Relaxed structures from a DFT study of Al on Ru's site at the basal ⟨a⟩ edge dislocation in Ru (P63/mmc)

They can include metastable forms and reference structures, such as a clean host or a free molecule. Learned potentials proposed many of the starting structures, and made any amorphous part.

The defect in the dipole's cell (AlRu743), relaxed in PBEsol with the first 498 atoms held:
744
Lattice="41.8698 0 0 0.0729 25.5336 2.3305 0 0 9.3219" pbc="T T T"
Ru 9.901 5.577 0.554
Ru 4.471 1.298 0.74
Ru 15.733 1.311 0.733
Ru 7.262 1.406 0.698
Ru 10.095 1.443 0.69
Ru 12.938 1.419 0.696
Ru 4.173 5.471 0.749
Ru 16.022 5.474 0.738
Ru 7.103 5.578 0.681
Ru 13.245 5.621 0.669
Ru 35.215 0.752 0.82
Ru 37.989 0.869 0.803
Ru 21.319 1.009 0.784
Ru 40.768 1.008 0.784
Ru 1.676 1.15 0.764
Ru 18.534 1.159 0.763
Ru 29.698 4.915 0.788
Ru 32.416 4.92 0.789
Ru 26.981 4.971 0.786
Ru 35.134 4.976 0.785
Ru 24.264 5.072 0.781
Ru 37.849 5.077 0.781
Ru 21.541 5.201 0.775
Ru 40.57 5.202 0.775
Ru 1.43 5.335 0.768
Ru 18.815 5.339 0.767
Ru 8.628 3.496 1.405
Ru 11.547 3.532 1.365
Ru 0.19 3.17 1.537
Ru 20.036 3.173 1.536
Ru 2.963 3.311 1.514
Ru 17.249 3.324 1.504
Ru 5.788 3.47 1.456
Ru 14.428 3.473 1.461
Ru 31.063 7.032 1.546
Ru 25.691 7.139 1.548
Ru 28.376 7.061 1.546
Ru 33.751 7.065 1.547
Ru 36.436 7.144 1.549
Ru 38.963 11.541 1.546
Ru 31.051 2.791 1.58
Ru 33.801 2.825 1.576
Ru 25.554 2.906 1.566
Ru 36.548 2.911 1.566
Ru 22.799 3.031 1.552
Ru 39.3 3.033 1.553
Ru 23.013 7.254 1.551
Ru 39.115 7.257 1.551
Ru 20.35 7.39 1.56
Ru 41.782 7.389 1.557
Ru 2.553 7.53 1.575
Ru 17.712 7.539 1.58
Ru 5.15 7.698 1.622
Ru 15.136 7.723 1.636
Ru 41.578 11.687 1.561
Ru 2.316 11.837 1.58
Ru 17.971 11.848 1.583
Ru 4.92 11.984 1.602
Ru 15.368 11.998 1.605
Ru 7.533 12.089 1.621
Ru 10.146 12.115 1.636
Ru 12.755 12.094 1.623
Ru 41.43 16 1.55
Ru 2.19 16.139 1.56
Ru 4.835 16.262 1.568
Ru 7.493 16.35 1.574
Ru 15.468 16.273 1.569
Ru 10.153 16.38 1.577
Ru 12.812 16.356 1.575
Ru 7.663 7.888 1.708
Ru 12.62 7.874 1.74
Ru 10.159 7.818 1.769
Ru 11.422 5.6 2.842
Ru 8.68 5.588 2.918
Ru 8.665 1.425 3.028
Ru 11.523 1.447 3.008
Ru 14.332 1.374 3.049
Ru 5.598 5.536 3.048
Ru 36.601 0.806 3.144
Ru 39.378 0.937 3.123
Ru 0.287 1.079 3.105
Ru 19.927 1.083 3.104
Ru 3.072 1.224 3.084
Ru 17.135 1.235 3.081
Ru 5.876 1.366 3.051
Ru 28.34 4.937 3.118
Ru 31.057 4.91 3.119
Ru 33.775 4.941 3.117
Ru 25.622 5.018 3.114
Ru 36.492 5.023 3.114
Ru 22.904 5.135 3.109
Ru 39.209 5.138 3.109
Ru 0.062 5.268 3.103
Ru 20.179 5.269 3.102
Ru 2.804 5.402 3.094
Ru 17.424 5.408 3.087
Ru 14.637 5.551 3.055
Ru 36.386 9.271 3.089
Ru 39.031 9.393 3.096
Ru 20.483 9.535 3.108
Ru 41.662 9.532 3.106
Ru 2.405 9.682 3.123
Ru 17.877 9.694 3.126
Ru 38.906 13.695 3.076
Ru 41.514 13.845 3.095
Ru 2.259 13.991 3.11
Ru 18.035 14.002 3.112
Ru 4.883 14.128 3.126
Ru 15.413 14.139 3.127
Ru 7.516 14.218 3.138
Ru 12.781 14.225 3.141
Ru 10.149 14.255 3.145
Ru 41.309 18.143 3.099
Ru 2.106 18.274 3.105
Ru 4.784 18.389 3.108
Ru 15.529 18.399 3.109
Ru 7.47 18.469 3.11
Ru 10.157 18.503 3.111
Ru 12.845 18.476 3.11
Ru 41.029 22.362 3.119
Ru 1.918 22.499 3.104
Ru 18.419 22.509 3.104
Ru 4.67 22.621 3.091
Ru 15.664 22.633 3.09
Ru 7.418 22.709 3.08
Ru 10.166 22.745 3.076
Ru 12.916 22.717 3.08
Ru 4.992 9.849 3.151
Ru 15.295 9.866 3.158
Ru 7.577 9.971 3.202
Ru 10.145 9.992 3.228
Ru 12.716 9.982 3.209
Ru 10.095 3.496 3.707
Ru 12.965 3.523 3.729
Ru 4.374 3.387 3.818
Ru 15.847 3.402 3.819
Ru 7.219 3.535 3.766
Ru 6.004 24.78 3.836
Ru 14.339 24.794 3.835
Ru 8.776 24.852 3.818
Ru 11.563 24.857 3.816
Ru 32.426 2.8 3.909
Ru 26.929 2.857 3.902
Ru 35.174 2.863 3.902
Ru 24.178 2.965 3.89
Ru 37.924 2.969 3.89
Ru 21.42 3.101 3.875
Ru 40.679 3.101 3.876
Ru 1.574 3.241 3.858
Ru 18.645 3.248 3.851
Ru 29.719 7.038 3.877
Ru 32.407 7.041 3.877
Ru 27.032 7.095 3.877
Ru 35.094 7.098 3.878
Ru 24.351 7.192 3.88
Ru 37.776 7.198 3.88
Ru 21.679 7.32 3.885
Ru 40.451 7.322 3.884
Ru 1.236 7.458 3.894
Ru 19.028 7.463 3.896
Ru 3.858 7.61 3.922
Ru 16.419 7.627 3.931
Ru 37.652 11.47 3.869
Ru 40.271 11.614 3.884
Ru 1.012 11.762 3.901
Ru 19.273 11.769 3.903
Ru 3.618 11.914 3.922
Ru 16.671 11.926 3.925
Ru 6.225 12.043 3.942
Ru 14.065 12.057 3.946
Ru 40.121 15.926 3.873
Ru 0.873 16.07 3.886
Ru 3.511 16.205 3.895
Ru 16.792 16.215 3.895
Ru 6.163 16.311 3.901
Ru 14.141 16.321 3.902
Ru 8.823 16.374 3.906
Ru 11.482 16.376 3.906
Ru 39.795 20.197 3.889
Ru 0.649 20.329 3.881
Ru 3.369 20.455 3.876
Ru 16.955 20.466 3.876
Ru 6.086 20.557 3.871
Ru 8.803 20.618 3.868
Ru 11.521 20.618 3.868
Ru 14.239 20.567 3.871
Ru 39.541 24.381 3.892
Ru 0.451 24.524 3.873
Ru 19.899 24.53 3.872
Ru 3.228 24.663 3.855
Ru 17.116 24.674 3.852
Ru 6.408 7.809 3.983
Ru 13.884 7.835 4.021
Ru 8.841 12.116 3.961
Ru 11.449 12.112 3.962
Ru 8.9 7.882 4.086
Ru 11.399 7.853 4.086
Ru 10.269 5.571 5.209
Ru 13.051 5.58 5.301
Ru 21.319 1.009 5.445
Ru 40.768 1.008 5.445
Ru 1.677 1.151 5.426
Ru 18.533 1.158 5.423
Ru 4.471 1.296 5.399
Ru 15.732 1.314 5.398
Ru 7.263 1.408 5.362
Ru 10.099 1.441 5.35
Ru 12.938 1.415 5.354
Ru 29.699 4.918 5.45
Ru 32.417 4.917 5.449
Ru 26.981 4.971 5.446
Ru 35.133 4.976 5.447
Ru 24.264 5.072 5.442
Ru 37.85 5.078 5.442
Ru 21.542 5.2 5.436
Ru 40.57 5.203 5.437
Ru 1.424 5.335 5.429
Ru 18.805 5.34 5.428
Ru 4.2 5.466 5.408
Ru 16.055 5.485 5.403
Ru 6.974 5.611 5.356
Ru 35.058 9.222 5.416
Ru 37.711 9.328 5.423
Ru 21.794 9.461 5.431
Ru 40.349 9.462 5.431
Ru 1.101 9.605 5.444
Ru 19.177 9.613 5.447
Ru 40.21 13.77 5.416
Ru 0.951 13.918 5.433
Ru 3.57 14.062 5.449
Ru 39.986 18.074 5.423
Ru 0.77 18.21 5.434
Ru 3.444 18.335 5.437
Ru 16.87 18.346 5.438
Ru 6.126 18.435 5.439
Ru 14.188 18.442 5.44
Ru 8.813 18.493 5.441
Ru 11.502 18.498 5.441
Ru 0.54 22.431 5.442
Ru 3.295 22.563 5.428
Ru 17.041 22.574 5.428
Ru 6.044 22.671 5.416
Ru 8.793 22.734 5.408
Ru 11.54 22.739 5.406
Ru 14.29 22.681 5.415
Ru 35.215 0.753 5.481
Ru 37.99 0.869 5.463
Ru 3.703 9.761 5.466
Ru 16.585 9.782 5.469
Ru 6.28 9.925 5.505
Ru 14.003 9.938 5.516
Ru 16.725 14.076 5.45
Ru 6.198 14.183 5.463
Ru 8.833 14.246 5.474
Ru 14.098 14.19 5.466
Ru 11.465 14.251 5.474
Ru 39.644 22.291 5.46
Ru 8.864 9.995 5.552
Ru 11.425 9.997 5.553
Ru 8.654 3.524 6.037
Ru 5.778 3.46 6.131
Ru 11.563 3.492 6.06
Ru 14.411 3.491 6.104
Ru 10.173 24.868 6.145
Ru 31.052 2.791 6.241
Ru 33.8 2.825 6.238
Ru 25.555 2.905 6.227
Ru 36.549 2.911 6.227
Ru 22.8 3.03 6.213
Ru 39.301 3.033 6.214
Ru 0.189 3.17 6.199
Ru 20.034 3.174 6.195
Ru 2.968 3.313 6.171
Ru 17.253 3.323 6.17
Ru 31.063 7.032 6.207
Ru 25.691 7.139 6.209
Ru 28.375 7.061 6.207
Ru 33.75 7.065 6.208
Ru 36.436 7.144 6.209
Ru 23.013 7.254 6.212
Ru 39.115 7.258 6.212
Ru 20.35 7.39 6.219
Ru 41.782 7.389 6.219
Ru 2.556 7.528 6.234
Ru 17.717 7.541 6.242
Ru 38.963 11.541 6.207
Ru 41.578 11.687 6.222
Ru 2.316 11.837 6.241
Ru 17.971 11.849 6.244
Ru 41.43 15.999 6.211
Ru 2.19 16.139 6.221
Ru 4.835 16.262 6.229
Ru 7.493 16.349 6.235
Ru 15.468 16.273 6.23
Ru 10.152 16.38 6.238
Ru 12.812 16.356 6.235
Ru 41.158 20.264 6.215
Ru 2.01 20.394 6.209
Ru 4.727 20.509 6.204
Ru 15.597 20.52 6.204
Ru 7.445 20.594 6.2
Ru 10.162 20.626 6.198
Ru 12.879 20.6 6.2
Ru 38.146 24.308 6.234
Ru 40.931 24.453 6.213
Ru 1.84 24.595 6.194
Ru 18.507 24.604 6.193
Ru 4.617 24.726 6.174
Ru 15.727 24.736 6.174
Ru 7.388 24.823 6.159
Ru 12.949 24.831 6.153
Ru 5.148 7.696 6.282
Ru 15.139 7.734 6.302
Ru 4.92 11.984 6.263
Ru 15.369 11.998 6.266
Ru 7.533 12.088 6.28
Ru 10.145 12.115 6.297
Ru 12.755 12.094 6.286
Ru 10.139 7.82 6.431
Ru 7.669 7.877 6.381
Ru 12.633 7.89 6.387
Ru 8.727 5.606 7.514
Ru 11.46 5.591 7.553
Ru 3.073 1.223 7.745
Ru 17.135 1.237 7.741
Ru 5.872 1.363 7.715
Ru 8.673 1.441 7.674
Ru 11.529 1.432 7.689
Ru 14.325 1.382 7.705
Ru 5.578 5.539 7.727
Ru 14.614 5.551 7.693
Ru 38.906 13.695 7.737
Ru 7.418 22.709 7.742
Ru 10.167 22.744 7.737
Ru 12.915 22.716 7.74
Ru 36.601 0.808 7.803
Ru 39.378 0.937 7.785
Ru 0.286 1.079 7.766
Ru 19.926 1.083 7.765
Ru 28.34 4.937 7.779
Ru 31.057 4.91 7.78
Ru 33.775 4.941 7.779
Ru 25.622 5.018 7.775
Ru 36.492 5.023 7.775
Ru 22.904 5.135 7.77
Ru 39.209 5.138 7.77
Ru 0.06 5.268 7.764
Ru 20.178 5.269 7.763
Ru 2.807 5.401 7.752
Ru 17.427 5.41 7.752
Ru 36.386 9.271 7.75
Ru 39.031 9.393 7.757
Ru 20.483 9.535 7.768
Ru 41.662 9.532 7.768
Ru 2.405 9.682 7.783
Ru 17.878 9.694 7.788
Ru 4.992 9.846 7.812
Ru 15.296 9.871 7.82
Ru 41.515 13.844 7.756
Ru 2.259 13.991 7.771
Ru 18.035 14.002 7.772
Ru 4.883 14.127 7.786
Ru 15.413 14.14 7.789
Ru 7.516 14.219 7.8
Ru 12.781 14.225 7.801
Ru 10.149 14.255 7.806
Ru 41.309 18.143 7.761
Ru 2.105 18.275 7.767
Ru 4.785 18.389 7.769
Ru 15.53 18.399 7.77
Ru 7.469 18.47 7.771
Ru 10.158 18.503 7.772
Ru 12.845 18.476 7.771
Ru 41.028 22.362 7.781
Ru 1.919 22.499 7.765
Ru 18.419 22.508 7.765
Ru 4.671 22.622 7.751
Ru 15.664 22.633 7.752
Ru 7.572 9.978 7.861
Ru 10.147 9.992 7.889
Ru 12.711 9.979 7.872
Ru 7.233 3.523 8.403
Ru 10.09 3.501 8.373
Ru 12.978 3.547 8.415
Ru 21.419 3.101 8.536
Ru 40.678 3.101 8.538
Ru 1.576 3.241 8.517
Ru 18.647 3.249 8.515
Ru 4.365 3.387 8.488
Ru 15.836 3.402 8.469
Ru 29.719 7.039 8.538
Ru 32.407 7.04 8.538
Ru 27.032 7.094 8.539
Ru 35.094 7.1 8.539
Ru 24.351 7.193 8.541
Ru 37.776 7.197 8.541
Ru 21.679 7.32 8.545
Ru 40.451 7.322 8.545
Ru 37.652 11.469 8.53
Ru 40.271 11.614 8.545
Ru 40.12 15.926 8.534
Ru 0.873 16.071 8.547
Ru 39.789 20.197 8.549
Ru 0.649 20.33 8.542
Ru 3.37 20.455 8.537
Ru 16.956 20.466 8.537
Ru 6.086 20.557 8.532
Ru 8.803 20.615 8.529
Ru 11.521 20.622 8.529
Ru 14.238 20.566 8.532
Ru 0.45 24.524 8.534
Ru 19.899 24.531 8.533
Ru 3.229 24.663 8.515
Ru 17.116 24.675 8.513
Ru 6.003 24.781 8.498
Ru 8.778 24.85 8.479
Ru 14.338 24.793 8.495
Ru 11.565 24.858 8.479
Ru 32.425 2.8 8.572
Ru 26.929 2.857 8.563
Ru 35.175 2.863 8.563
Ru 24.178 2.964 8.551
Ru 37.923 2.969 8.551
Ru 1.237 7.458 8.554
Ru 19.03 7.463 8.559
Ru 3.858 7.607 8.583
Ru 16.42 7.631 8.595
Ru 1.012 11.762 8.562
Ru 19.273 11.769 8.564
Ru 3.618 11.912 8.583
Ru 16.671 11.928 8.587
Ru 6.224 12.047 8.604
Ru 8.841 12.112 8.62
Ru 11.449 12.118 8.625
Ru 14.064 12.053 8.607
Ru 3.511 16.204 8.556
Ru 16.792 16.216 8.557
Ru 6.163 16.312 8.562
Ru 14.141 16.32 8.564
Ru 8.823 16.373 8.567
Ru 11.483 16.377 8.567
Ru 39.541 24.382 8.554
Ru 6.411 7.811 8.66
Ru 13.888 7.837 8.66
Ru 8.905 7.877 8.739
Ru 11.405 7.865 8.753
Ru 35.058 9.221 10.077
Ru 37.71 9.328 10.084
Ru 21.794 9.461 10.093
Ru 40.349 9.461 10.092
Ru 1.102 9.605 10.105
Ru 19.177 9.613 10.107
Ru 3.701 9.763 10.126
Ru 16.581 9.779 10.133
Ru 40.21 13.77 10.077
Ru 0.951 13.918 10.094
Ru 3.57 14.063 10.11
Ru 16.725 14.075 10.112
Ru 6.198 14.181 10.124
Ru 8.833 14.248 10.134
Ru 11.465 14.249 10.136
Ru 14.098 14.192 10.126
Ru 39.985 18.074 10.086
Ru 0.77 18.21 10.094
Ru 3.444 18.335 10.098
Ru 16.87 18.346 10.099
Ru 6.126 18.434 10.101
Ru 14.188 18.444 10.101
Ru 8.813 18.495 10.102
Ru 11.502 18.497 10.102
Ru 39.642 22.291 10.123
Ru 0.54 22.431 10.102
Ru 3.295 22.563 10.089
Ru 17.041 22.575 10.089
Ru 6.044 22.671 10.077
Ru 8.793 22.735 10.068
Ru 11.541 22.739 10.069
Ru 14.289 22.68 10.076
Ru 6.283 9.923 10.167
Ru 14.004 9.938 10.177
Ru 8.863 10.001 10.21
Ru 11.424 9.991 10.218
Ru 4.617 24.724 10.837
Ru 15.725 24.739 10.833
Ru 7.392 24.823 10.816
Ru 12.953 24.833 10.817
Ru 10.167 24.869 10.807
Ru 41.159 20.264 10.876
Ru 2.01 20.394 10.87
Ru 4.728 20.509 10.865
Ru 15.597 20.52 10.865
Ru 7.445 20.593 10.861
Ru 10.162 20.626 10.859
Ru 12.88 20.6 10.861
Ru 38.145 24.309 10.896
Ru 40.932 24.453 10.874
Ru 1.84 24.595 10.855
Ru 18.506 24.604 10.854
Ru 26.877 0.748 0.819
Ru 29.662 0.672 0.835
Ru 32.434 0.681 0.836
Ru 24.101 0.866 0.803
Ru 31.058 15.547 1.438
Ru 28.439 11.309 1.517
Ru 31.072 11.288 1.513
Ru 33.706 11.315 1.519
Ru 25.808 11.407 1.531
Ru 36.339 11.406 1.532
Ru 23.186 11.539 1.548
Ru 28.512 15.536 1.469
Ru 33.647 15.55 1.463
Ru 25.935 15.68 1.517
Ru 36.226 15.688 1.511
Ru 23.351 15.848 1.538
Ru 38.815 15.851 1.535
Ru 28.305 2.819 1.576
Ru 20.576 11.691 1.564
Ru 20.742 16.005 1.554
Ru 18.113 16.15 1.562
Al 28.603 17.748 2.895
Ru 31.088 17.694 2.9
Ru 33.543 17.659 2.928
Ru 28.463 13.443 3.037
Ru 31.076 13.407 3.028
Ru 33.689 13.445 3.041
Ru 25.489 0.804 3.141
Ru 22.71 0.937 3.124
Ru 28.408 9.192 3.082
Ru 31.069 9.152 3.08
Ru 33.728 9.185 3.084
Ru 25.752 9.264 3.088
Ru 23.109 9.389 3.096
Ru 25.85 13.535 3.06
Ru 36.299 13.553 3.058
Ru 23.25 13.691 3.078
Ru 20.647 13.85 3.097
Ru 26.123 17.831 3.053
Ru 36.068 17.846 3.051
Ru 23.527 18 3.08
Ru 38.666 18.002 3.086
Ru 20.877 18.15 3.103
Ru 18.206 18.284 3.107
Ru 23.961 22.22 3.148
Ru 38.254 22.221 3.146
Ru 21.183 22.365 3.123
Ru 28.272 0.702 3.161
Ru 31.045 0.664 3.167
Ru 33.827 0.708 3.156
Ru 29.653 22.038 3.244
Ru 26.789 22.052 3.194
Ru 35.454 22.078 3.171
Ru 32.563 21.995 3.278
Ru 29.756 11.278 3.845
Ru 32.39 11.287 3.845
Ru 29.781 15.508 3.775
Ru 32.352 15.542 3.771
Ru 27.225 15.571 3.825
Ru 34.935 15.618 3.821
Ru 29.679 2.794 3.91
Ru 27.121 11.344 3.855
Ru 35.023 11.352 3.856
Ru 24.494 11.46 3.87
Ru 21.88 11.614 3.886
Ru 24.645 15.759 3.854
Ru 37.515 15.773 3.853
Ru 22.049 15.931 3.876
Ru 19.43 16.079 3.888
Ru 34.28 19.922 3.947
Ru 25.156 20.062 3.921
Ru 37.029 20.071 3.908
Ru 22.413 20.197 3.893
Ru 19.676 20.338 3.883
Ru 28.278 24.131 3.943
Ru 33.952 24.127 3.94
Ru 25.482 24.229 3.916
Ru 36.75 24.241 3.916
Ru 22.683 24.382 3.894
Ru 28.16 19.956 4.016
Ru 31.118 24.064 3.976
Ru 30.898 19.933 4.094
Ru 29.822 17.702 5.242
Ru 32.28 17.668 5.218
Ru 27.08 9.211 5.417
Ru 29.738 9.157 5.412
Ru 32.399 9.16 5.412
Ru 24.428 9.322 5.423
Ru 29.771 13.414 5.361
Ru 32.378 13.42 5.359
Ru 27.155 13.461 5.383
Ru 34.993 13.492 5.379
Ru 24.55 13.614 5.396
Ru 37.602 13.62 5.397
Ru 21.95 13.771 5.418
Ru 19.342 13.926 5.435
Ru 27.314 17.684 5.371
Ru 34.799 17.74 5.355
Ru 24.804 17.917 5.398
Ru 37.353 17.928 5.397
Ru 22.192 18.074 5.43
Ru 19.544 18.219 5.435
Ru 19.798 22.438 5.443
Ru 26.882 0.745 5.483
Ru 29.657 0.671 5.495
Ru 32.441 0.675 5.493
Ru 24.101 0.867 5.463
Ru 34.035 22.022 5.521
Ru 25.364 22.137 5.499
Ru 36.852 22.148 5.498
Ru 22.569 22.294 5.463
Ru 28.209 22.043 5.552
Ru 31.116 21.969 5.62
Ru 28.506 15.546 6.118
Ru 31.071 15.541 6.09
Ru 33.638 15.566 6.123
Ru 28.305 2.82 6.236
Ru 28.439 11.312 6.179
Ru 31.073 11.275 6.175
Ru 33.706 11.313 6.18
Ru 25.805 11.396 6.196
Ru 36.338 11.407 6.192
Ru 23.186 11.537 6.209
Ru 20.576 11.692 6.225
Ru 25.924 15.67 6.172
Ru 36.222 15.69 6.168
Ru 23.344 15.845 6.201
Ru 38.815 15.852 6.195
Ru 20.74 16.004 6.214
Ru 18.112 16.15 6.223
Ru 23.772 20.13 6.234
Ru 38.432 20.128 6.224
Ru 21.042 20.27 6.218
Ru 18.315 20.403 6.21
Ru 24.08 24.305 6.235
Ru 21.29 24.456 6.213
Ru 32.842 19.903 6.343
Ru 26.631 20.012 6.262
Ru 35.607 20.012 6.268
Ru 29.7 24.068 6.302
Ru 32.545 24.095 6.279
Ru 26.878 24.174 6.265
Ru 35.349 24.174 6.263
Ru 29.407 19.926 6.397
Ru 31.043 17.684 7.541
Ru 28.597 17.658 7.611
Ru 33.551 17.651 7.642
Ru 28.408 9.18 7.744
Ru 31.068 9.153 7.742
Ru 33.728 9.186 7.745
Ru 28.462 13.445 7.7
Ru 31.074 13.411 7.683
Ru 33.687 13.447 7.7
Ru 25.85 13.536 7.719
Ru 36.3 13.549 7.717
Ru 23.251 13.692 7.741
Ru 26.096 17.811 7.673
Ru 36.066 17.834 7.694
Ru 38.669 18.001 7.744
Ru 28.266 0.701 7.817
Ru 31.053 0.663 7.826
Ru 33.823 0.708 7.82
Ru 25.492 0.803 7.804
Ru 22.71 0.936 7.784
Ru 25.752 9.265 7.75
Ru 23.109 9.389 7.758
Ru 20.646 13.848 7.758
Ru 23.51 18.004 7.75
Ru 20.873 18.148 7.762
Ru 18.207 18.284 7.769
Ru 23.963 22.214 7.812
Ru 38.259 22.221 7.8
Ru 21.18 22.367 7.783
Ru 29.667 21.963 7.935
Ru 32.6 22.001 7.878
Ru 26.784 22.08 7.86
Ru 35.436 22.076 7.86
Ru 29.795 15.536 8.436
Ru 32.351 15.533 8.435
Ru 27.122 11.342 8.516
Ru 29.757 11.285 8.503
Ru 32.388 11.289 8.507
Ru 35.023 11.354 8.516
Ru 24.495 11.464 8.532
Ru 21.88 11.614 8.547
Ru 27.214 15.586 8.477
Ru 34.935 15.608 8.476
Ru 24.642 15.763 8.521
Ru 37.519 15.771 8.515
Ru 22.046 15.927 8.538
Ru 19.429 16.078 8.549
Ru 19.677 20.337 8.544
Ru 29.679 2.796 8.569
Ru 34.13 19.963 8.647
Ru 25.19 20.059 8.575
Ru 37.058 20.06 8.562
Ru 22.402 20.201 8.556
Ru 28.29 24.104 8.616
Ru 31.128 24.083 8.609
Ru 33.946 24.117 8.613
Ru 25.479 24.233 8.582
Ru 36.751 24.238 8.576
Ru 22.683 24.381 8.554
Ru 27.963 19.926 8.659
Ru 31.365 19.917 8.748
Ru 29.837 17.704 9.848
Ru 32.312 17.637 9.929
Ru 29.772 13.406 10.019
Ru 32.376 13.429 10.025
Ru 27.156 13.48 10.041
Ru 34.996 13.487 10.038
Ru 27.346 17.702 9.967
Ru 34.808 17.723 9.978
Ru 27.079 9.214 10.078
Ru 29.739 9.157 10.073
Ru 32.397 9.164 10.073
Ru 24.429 9.323 10.085
Ru 24.554 13.616 10.061
Ru 37.603 13.622 10.059
Ru 21.951 13.772 10.08
Ru 19.342 13.926 10.096
Ru 24.812 17.916 10.074
Ru 37.361 17.926 10.061
Ru 22.197 18.077 10.088
Ru 19.544 18.218 10.098
Ru 36.862 22.149 10.145
Ru 22.568 22.292 10.125
Ru 19.798 22.438 10.104
Ru 28.221 21.993 10.222
Ru 31.132 22.023 10.231
Ru 33.993 22.012 10.232
Ru 25.372 22.142 10.165
Ru 26.552 19.976 10.937
Ru 35.674 19.989 10.906
Ru 23.794 20.133 10.891
Ru 38.414 20.13 10.887
Ru 21.038 20.269 10.88
Ru 18.315 20.403 10.871
Ru 29.696 24.102 10.94
Ru 26.885 24.159 10.927
Ru 35.349 24.173 10.918
Ru 24.08 24.307 10.896
Ru 21.29 24.456 10.874
Ru 29.793 19.969 11.037
Ru 32.537 24.082 10.961
Ru 32.492 19.932 11.092
